Relaxed crystal structures

K2PtSb2 (Cmcm), relaxed in r2SCAN:
{"group": "Cmcm", "cell": {"a": 10.3, "b": 7.262, "c": 8.733}, "sites": [["K", "8g", 0.3061, 0.0206, 0.25], ["Pt", "4c", 0, 0.9743, 0.25], ["Sb", "8f", 0, 0.2046, 0.011]]}

Na3PtSb (P213), relaxed in r2SCAN:
{"group": "P2_13", "cell": {"a": 7.606}, "sites": [["Na", "12b", 0.1281, 0.1955, 0.4565], ["Pt", "4a", 0.6793, 0.6793, 0.6793], ["Sb", "4a", 0.0635, 0.0635, 0.0635]]}

Zr3Pt4Sb4 (P-43m), relaxed in r2SCAN:
{"group": "P-43m", "cell": {"a": 6.35}, "sites": [["Zr", "3c", 0, 0.5, 0.5], ["Pt", "4e", 0.2601, 0.2601, 0.2601], ["Sb", "1b", 0.5, 0.5, 0.5], ["Sb", "3d", 0.5, 0, 0]]}
